Relaxed crystal structures

NaYCu2O4 (P4/mmm), relaxed in r2SCAN:
{"group": "P4/mmm", "cell": {"a": 3.817, "c": 6.316}, "sites": [["Na", "1a", 0, 0, 0], ["Y", "1b", 0, 0, 0.5], ["Cu", "2h", 0.5, 0.5, 0.2415], ["O", "4i", 0, 0.5, 0.2722]]}

LiYCu2O4 (P4/mmm), relaxed in r2SCAN:
{"group": "P4/mmm", "cell": {"a": 3.795, "c": 6.03}, "sites": [["Li", "1a", 0, 0, 0], ["Y", "1b", 0, 0, 0.5], ["Cu", "2h", 0.5, 0.5, 0.2256], ["O", "4i", 0, 0.5, 0.26]]}

CaYNi2O4 (P4/mmm), relaxed in r2SCAN:
{"group": "P4/mmm", "cell": {"a": 3.799, "c": 6.335}, "sites": [["Ca", "1a", 0, 0, 0], ["Y", "1b", 0, 0, 0.5], ["Ni", "2h", 0.5, 0.5, 0.2469], ["O", "4i", 0, 0.5, 0.2631]]}

NaYNi2O4 (P4/mmm), relaxed in r2SCAN:
{"group": "P4/mmm", "cell": {"a": 3.712, "c": 6.413}, "sites": [["Na", "1a", 0, 0, 0], ["Y", "1b", 0, 0, 0.5], ["Ni", "2h", 0.5, 0.5, 0.2273], ["O", "4i", 0, 0.5, 0.2725]]}

Li2LuYO4 (P4/mmm), relaxed in r2SCAN:
{"group": "P4/mmm", "cell": {"a": 3.776, "c": 5.971}, "sites": [["Lu", "1a", 0, 0, 0], ["Y", "1b", 0, 0, 0.5], ["Li", "2h", 0.5, 0.5, 0.2435], ["O", "4i", 0, 0.5, 0.2458]]}

NaYCo2O4 (P4/mmm), relaxed in r2SCAN:
{"group": "P4/mmm", "cell": {"a": 3.758, "c": 6.388}, "sites": [["Na", "1a", 0, 0, 0], ["Y", "1b", 0, 0, 0.5], ["Co", "2h", 0.5, 0.5, 0.2298], ["O", "4i", 0, 0.5, 0.273]]}

YCo4P3 (P4/mmm), relaxed in r2SCAN:
{"group": "P4/mmm", "cell": {"a": 3.743, "c": 7.273}, "sites": [["P", "1a", 0, 0, 0], ["Y", "1b", 0, 0, 0.5], ["P", "2h", 0.5, 0.5, 0.3286], ["Co", "4i", 0, 0.5, 0.1746]]}

NaYCu2O4 (P4/mmm), relaxed in HSE06:
{"group": "P4/mmm", "cell": {"a": 3.829, "c": 6.393}, "sites": [["Na", "1a", 0, 0, 0], ["Y", "1b", 0, 0, 0.5], ["Cu", "2h", 0.5, 0.5, 0.2487], ["O", "4i", 0, 0.5, 0.2765]]}

NaYCu2O4 (P4/mmm), relaxed in PBEsol:
{"group": "P4/mmm", "cell": {"a": 3.802, "c": 6.327}, "sites": [["Na", "1a", 0, 0, 0], ["Y", "1b", 0, 0, 0.5], ["Cu", "2h", 0.5, 0.5, 0.2419], ["O", "4i", 0, 0.5, 0.2744]]}
